Relaxed surfaces of BePt (P4/mmm)

Miller indices refer to the conventional cell with roughly a = 2.7 Å, c = 2.9 Å. A slab's termination, or an adsorbate's site, needn't be the most stable one. Unless it was free, the lattice is the bulk crystal's, which may come from another functional.

A (101) slab (8 Be and 8 Pt atoms), relaxed in r2SCAN:
16
Lattice="2.7816 0 0 0 4.0457 0 0 0 28.3589" pbc="T T F"
Be 0 2.52 7.085
Pt 1.391 0.497 7.22
Be 0 0.497 9.079
Pt 1.391 2.52 9.223
Pt 1.391 0.497 11.198
Be 0 2.52 11.156
Be 0 0.497 13.157
Pt 1.391 2.52 13.194
Pt 1.391 0.497 15.165
Be 0 2.52 15.202
Be 0 0.497 17.203
Pt 1.391 2.52 17.161
Pt 1.391 0.497 19.136
Be 0 2.519 19.28
Pt 1.391 2.52 21.139
Be 0 0.497 21.274

A (001) slab (10 Be and 10 Pt atoms), relaxed in r2SCAN:
20
Lattice="2.7816 0 0 0 5.5632 0 0 0 28.909" pbc="T T F"
Be 0 0 7.575
Pt 1.391 1.421 8.644
Pt 1.391 4.143 8.644
Be 0 0 9.991
Be 0 2.782 10.091
Pt 1.391 1.386 11.576
Pt 1.391 4.177 11.576
Be 0 0 12.991
Be 0 2.782 12.978
Pt 1.391 1.391 14.455
Pt 1.391 4.172 14.455
Be 0 0 15.931
Be 0 2.782 15.918
Pt 1.391 1.396 17.333
Pt 1.391 4.168 17.333
Be 0 0 18.818
Be 0 2.782 18.918
Pt 1.391 1.361 20.265
Pt 1.391 4.202 20.265
Be 0 2.782 21.334

A (102) slab (24 Be and 24 Pt atoms), relaxed in r2SCAN:
48
Lattice="2.7816 0 0 0 12.5825 0 0 0 29.8069" pbc="T T F"
Be 0 0.459 7.448
Pt 1.391 8.32 7.944
Pt 1.391 2.148 7.97
Be 0 4.037 8.386
Be 0 10.072 8.447
Pt 1.391 11.978 8.953
Pt 1.391 5.787 9.086
Be 0 1.423 9.728
Be 0 7.726 9.69
Pt 1.391 3.375 10.477
Pt 1.391 9.682 10.51
Be 0 5.328 10.924
Be 0 11.575 10.991
Pt 1.391 0.856 11.66
Pt 1.391 7.196 11.723
Be 0 2.784 12.317
Be 0 9.08 12.353
Pt 1.391 4.703 12.967
Pt 1.391 11.005 13.024
Be 0 0.312 13.597
Be 0 6.605 13.596
Pt 1.391 2.2 14.247
Pt 1.391 8.515 14.297
Be 0 4.114 14.87
Be 0 10.409 14.937
Pt 1.391 6.007 15.51
Pt 1.391 12.322 15.56
Be 0 1.628 16.21
Be 0 7.918 16.211
Pt 1.391 3.517 16.783
Pt 1.391 9.82 16.84
Be 0 5.443 17.454
Be 0 11.738 17.49
Pt 1.391 1.084 18.147
Pt 1.391 7.326 18.084
Be 0 2.948 18.816
Be 0 9.194 18.882
Pt 1.391 4.84 19.297
Pt 1.391 11.148 19.33
Be 0 0.516 20.079
Be 0 6.797 20.117
Pt 1.391 8.735 20.721
Pt 1.391 2.545 20.854
Be 0 4.45 21.36
Be 0 10.485 21.421
Pt 1.391 12.375 21.837
Pt 1.391 6.202 21.863
Be 0 1.481 22.359

A (100) slab (12 Be and 12 Pt atoms), relaxed in r2SCAN:
24
Lattice="2.9378 0 0 0 5.5632 0 0 0 30.9095" pbc="T T F"
Be 0 0 7.377
Pt 1.469 1.415 8.395
Pt 1.469 4.149 8.395
Be 0 0 9.712
Be 0 2.782 9.793
Pt 1.469 1.388 11.259
Pt 1.469 4.175 11.259
Be 0 0 12.634
Be 0 2.782 12.615
Pt 1.469 1.392 14.061
Pt 1.469 4.171 14.061
Be 0 0 15.448
Be 0 2.782 15.461
Pt 1.469 1.39 16.849
Pt 1.469 4.173 16.849
Be 0 0 18.295
Be 0 2.782 18.275
Pt 1.469 1.394 19.65
Pt 1.469 4.17 19.65
Be 0 0 21.117
Be 0 2.782 21.197
Pt 1.469 1.367 22.514
Pt 1.469 4.196 22.514
Be 0 2.782 23.533
